Relaxed structures from a DFT study of the step B2H6(g) → BH3* + BH3(g) (at an adatom and the nearest rest atom (bare Si and bare Si)) on clean Si(111)-2×2 with adatoms

They can include metastable forms, forms that only their symmetry keeps from distorting, and reference structures, such as a clean host or a free molecule. Many lattices were held, and may come from another functional. Learned potentials proposed many of the starting structures, and made any amorphous part.

A slab (1 B, 15 H and 99 Si atoms), relaxed in r2SCAN+rVV10 with the first 36 atoms held:
115
Lattice="13.3149 0 0 6.6575 11.5311 0 0 0 24" pbc="T T F"
H 0 0 4.75
H 6.657 0 4.75
H 3.329 1.922 4.75
H 9.986 1.922 4.75
H 6.658 3.844 4.75
H 13.315 3.844 4.75
H 3.329 5.766 4.75
H 9.986 5.766 4.75
H 6.657 7.687 4.75
H 13.315 7.687 4.75
H 9.986 9.609 4.75
H 16.644 9.609 4.75
Si 0 0 6.24
Si 6.657 0 6.24
Si 3.329 1.922 6.24
Si 9.986 1.922 6.24
Si 6.658 3.844 6.24
Si 13.315 3.844 6.24
Si 3.329 5.766 6.24
Si 9.986 5.766 6.24
Si 6.657 7.687 6.24
Si 13.315 7.687 6.24
Si 9.986 9.609 6.24
Si 16.644 9.609 6.24
Si 2.219 0 7.025
Si 8.877 0 7.025
Si 5.548 1.922 7.025
Si 12.205 1.922 7.025
Si 2.219 3.844 7.025
Si 8.877 3.844 7.025
Si 5.548 5.766 7.025
Si 12.205 5.766 7.025
Si 8.877 7.687 7.025
Si 15.534 7.687 7.025
Si 5.548 9.609 7.025
Si 12.205 9.609 7.025
Si 5.548 1.922 9.336
Si 12.206 5.766 9.338
Si 5.548 9.609 9.337
Si 2.214 0.006 9.384
Si 12.211 1.922 9.385
Si 15.529 3.838 9.384
Si 8.874 3.851 9.384
Si 5.556 5.767 9.384
Si 8.874 7.683 9.385
Si 15.531 7.693 9.385
Si 12.213 9.608 9.384
Si 15.532 11.524 9.384
Si 4.45 0.02 10.136
Si 7.745 1.922 10.136
Si 4.45 3.824 10.136
Si 11.108 3.865 10.143
Si 14.4 5.766 10.143
Si 4.45 7.708 10.143
Si 11.108 7.666 10.143
Si 7.743 9.609 10.143
Si 17.766 11.51 10.143
Si 14.423 1.922 10.203
Si 7.768 5.767 10.203
Si 14.426 9.608 10.203
Si 4.473 0.062 12.486
Si 7.696 1.923 12.486
Si 4.474 3.783 12.485
Si 11.133 3.91 12.496
Si 14.348 5.766 12.496
Si 11.134 7.621 12.495
Si 4.476 7.754 12.496
Si 7.69 9.61 12.496
Si 17.791 11.465 12.495
Si 14.417 1.924 12.575
Si 7.769 5.773 12.575
Si 14.428 9.604 12.575
Si 9.988 1.921 12.925
Si 16.643 5.767 12.925
Si 9.985 9.607 12.925
Si 0.004 0.007 13.404
Si 3.316 1.923 13.377
Si 13.318 3.839 13.405
Si 6.663 3.855 13.377
Si 9.978 5.766 13.404
Si 6.66 7.682 13.405
Si 13.318 7.694 13.405
Si 16.636 9.61 13.404
Si 13.32 11.522 13.377
Si 9.992 1.929 15.197
Si 16.636 5.779 15.197
Si 9.98 9.608 15.197
Si 6.611 0.081 15.768
Si 3.418 1.926 15.767
Si 6.609 3.769 15.767
Si 13.238 3.972 15.808
Si 10.133 5.772 15.807
Si 13.241 7.561 15.807
Si 6.585 7.818 15.808
Si 16.79 9.611 15.807
Si 19.894 11.407 15.807
Si 8.942 0.098 16.324
Si 12.095 1.924 16.324
Si 8.94 3.754 16.325
Si 15.582 3.951 16.324
Si 5.431 5.778 16.324
Si 15.586 7.598 16.323
Si 8.93 7.785 16.323
Si 12.089 9.603 16.325
Si 8.923 11.431 16.325
Si 5.546 1.925 16.749
Si 12.205 5.768 16.919
Si 18.862 9.611 16.919
Si 9.976 1.924 17.604
Si 3.332 5.761 17.604
Si 9.989 9.619 17.604
B 5.542 1.936 18.765
H 4.954 0.919 19.078
H 6.718 1.941 19.075
H 4.952 2.956 19.062

A slab (1 B, 15 H and 99 Si atoms), relaxed in rev-vdW-DF2 with the first 36 atoms held:
115
Lattice="13.3149 0 0 6.6575 11.5311 0 0 0 24" pbc="T T F"
H 0 0 4.75
H 6.657 0 4.75
H 3.329 1.922 4.75
H 9.986 1.922 4.75
H 6.658 3.844 4.75
H 13.315 3.844 4.75
H 3.329 5.766 4.75
H 9.986 5.766 4.75
H 6.657 7.687 4.75
H 13.315 7.687 4.75
H 9.986 9.609 4.75
H 16.644 9.609 4.75
Si 0 0 6.24
Si 6.657 0 6.24
Si 3.329 1.922 6.24
Si 9.986 1.922 6.24
Si 6.658 3.844 6.24
Si 13.315 3.844 6.24
Si 3.329 5.766 6.24
Si 9.986 5.766 6.24
Si 6.657 7.687 6.24
Si 13.315 7.687 6.24
Si 9.986 9.609 6.24
Si 16.644 9.609 6.24
Si 2.219 0 7.025
Si 8.877 0 7.025
Si 5.548 1.922 7.025
Si 12.205 1.922 7.025
Si 2.219 3.844 7.025
Si 8.877 3.844 7.025
Si 5.548 5.766 7.025
Si 12.205 5.766 7.025
Si 8.877 7.687 7.025
Si 15.534 7.687 7.025
Si 5.548 9.609 7.025
Si 12.205 9.609 7.025
Si 5.548 1.922 9.344
Si 12.205 5.766 9.346
Si 5.548 9.61 9.346
Si 2.214 0.006 9.395
Si 12.21 1.923 9.395
Si 15.528 3.838 9.395
Si 8.874 3.852 9.395
Si 5.556 5.768 9.395
Si 8.874 7.684 9.395
Si 15.531 7.692 9.395
Si 12.213 9.607 9.395
Si 15.532 11.523 9.395
Si 4.45 0.02 10.156
Si 7.744 1.922 10.156
Si 14.421 1.922 10.226
Si 4.45 3.824 10.154
Si 11.108 3.866 10.163
Si 7.769 5.768 10.226
Si 14.399 5.766 10.163
Si 4.451 7.71 10.163
Si 11.108 7.666 10.163
Si 7.742 9.61 10.163
Si 14.426 9.607 10.226
Si 17.766 11.51 10.163
Si 4.476 0.066 12.515
Si 7.691 1.923 12.515
Si 4.476 3.779 12.513
Si 11.136 3.916 12.526
Si 14.342 5.766 12.525
Si 11.137 7.616 12.525
Si 4.479 7.759 12.525
Si 7.684 9.61 12.526
Si 17.795 11.46 12.525
Si 14.415 1.924 12.608
Si 7.771 5.775 12.608
Si 14.429 9.602 12.609
Si 9.989 1.922 12.947
Si 16.642 5.768 12.946
Si 9.985 9.607 12.947
Si 3.315 1.923 13.418
Si 6.664 3.856 13.418
Si 13.321 11.52 13.42
Si 0.004 0.007 13.45
Si 13.318 3.84 13.451
Si 9.979 5.766 13.451
Si 6.659 7.683 13.451
Si 13.318 7.694 13.451
Si 16.637 9.61 13.451
Si 9.994 1.93 15.235
Si 16.636 5.781 15.235
Si 9.979 9.608 15.235
Si 6.61 0.084 15.816
Si 3.422 1.927 15.814
Si 6.608 3.766 15.813
Si 13.232 3.983 15.862
Si 10.145 5.774 15.861
Si 13.236 7.551 15.861
Si 6.579 7.83 15.862
Si 16.803 9.61 15.861
Si 19.887 11.398 15.861
Si 8.943 0.095 16.371
Si 12.099 1.925 16.372
Si 8.94 3.758 16.372
Si 15.58 3.95 16.372
Si 5.434 5.78 16.371
Si 15.585 7.601 16.373
Si 8.928 7.782 16.372
Si 12.091 9.6 16.372
Si 8.92 11.434 16.372
Si 5.547 1.925 16.818
Si 12.205 5.768 17.026
Si 18.862 9.612 17.026
Si 9.975 1.925 17.685
Si 3.334 5.759 17.686
Si 9.989 9.621 17.685
B 5.544 1.933 18.843
H 6.729 1.937 19.149
H 4.949 2.961 19.139
H 4.952 0.908 19.151

A slab (1 B, 15 H and 99 Si atoms), relaxed in PBEsol with the first 36 atoms held:
115
Lattice="13.3149 0 0 6.6575 11.5311 0 0 0 24" pbc="T T F"
H 0 0 4.75
H 6.657 0 4.75
H 3.329 1.922 4.75
H 9.986 1.922 4.75
H 6.658 3.844 4.75
H 13.315 3.844 4.75
H 3.329 5.766 4.75
H 9.986 5.766 4.75
H 6.657 7.687 4.75
H 13.315 7.687 4.75
H 9.986 9.609 4.75
H 16.644 9.609 4.75
Si 0 0 6.24
Si 6.657 0 6.24
Si 3.329 1.922 6.24
Si 9.986 1.922 6.24
Si 6.658 3.844 6.24
Si 13.315 3.844 6.24
Si 3.329 5.766 6.24
Si 9.986 5.766 6.24
Si 6.657 7.687 6.24
Si 13.315 7.687 6.24
Si 9.986 9.609 6.24
Si 16.644 9.609 6.24
Si 2.219 0 7.025
Si 8.877 0 7.025
Si 5.548 1.922 7.025
Si 12.205 1.922 7.025
Si 2.219 3.844 7.025
Si 8.877 3.844 7.025
Si 5.548 5.766 7.025
Si 12.205 5.766 7.025
Si 8.877 7.687 7.025
Si 15.534 7.687 7.025
Si 5.548 9.609 7.025
Si 12.205 9.609 7.025
Si 5.548 1.921 9.335
Si 12.206 5.765 9.336
Si 5.548 9.609 9.336
Si 2.214 0.006 9.385
Si 12.211 1.922 9.386
Si 15.529 3.837 9.386
Si 8.874 3.851 9.385
Si 5.556 5.767 9.386
Si 8.874 7.682 9.386
Si 15.531 7.693 9.386
Si 12.213 9.608 9.386
Si 15.532 11.523 9.385
Si 4.45 0.02 10.137
Si 7.744 1.922 10.137
Si 4.45 3.823 10.137
Si 11.109 3.865 10.145
Si 14.4 5.765 10.144
Si 4.451 7.709 10.144
Si 11.109 7.665 10.144
Si 7.742 9.609 10.144
Si 17.766 11.509 10.144
Si 14.422 1.922 10.207
Si 7.768 5.767 10.207
Si 14.426 9.607 10.207
Si 4.477 0.069 12.489
Si 7.687 1.923 12.489
Si 4.478 3.775 12.488
Si 11.138 3.918 12.499
Si 14.339 5.766 12.498
Si 11.139 7.613 12.498
Si 4.48 7.762 12.498
Si 7.681 9.61 12.498
Si 17.796 11.457 12.498
Si 14.417 1.924 12.58
Si 7.769 5.773 12.58
Si 14.428 9.603 12.58
Si 9.988 1.921 12.888
Si 16.643 5.767 12.887
Si 9.985 9.607 12.888
Si 0.005 0.009 13.416
Si 3.314 1.923 13.389
Si 13.319 3.837 13.417
Si 6.664 3.857 13.388
Si 9.976 5.766 13.416
Si 6.661 7.681 13.416
Si 13.319 7.696 13.417
Si 16.634 9.61 13.416
Si 13.321 11.519 13.389
Si 9.992 1.93 15.168
Si 16.634 5.782 15.167
Si 9.978 9.609 15.168
Si 6.608 0.086 15.775
Si 3.424 1.928 15.774
Si 6.605 3.764 15.774
Si 13.23 3.983 15.814
Si 10.144 5.775 15.812
Si 13.235 7.551 15.813
Si 6.579 7.831 15.813
Si 16.802 9.611 15.812
Si 19.886 11.399 15.812
Si 8.945 0.099 16.307
Si 12.092 1.926 16.308
Si 8.942 3.755 16.307
Si 15.581 3.956 16.307
Si 5.428 5.782 16.306
Si 15.586 7.597 16.308
Si 8.93 7.788 16.307
Si 12.086 9.6 16.307
Si 8.921 11.43 16.307
Si 5.547 1.925 16.782
Si 12.203 5.769 16.958
Si 18.861 9.613 16.957
Si 9.975 1.926 17.598
Si 3.332 5.762 17.597
Si 9.988 9.621 17.598
B 5.544 1.935 18.785
H 4.95 0.908 19.091
H 6.731 1.94 19.087
H 4.948 2.965 19.075
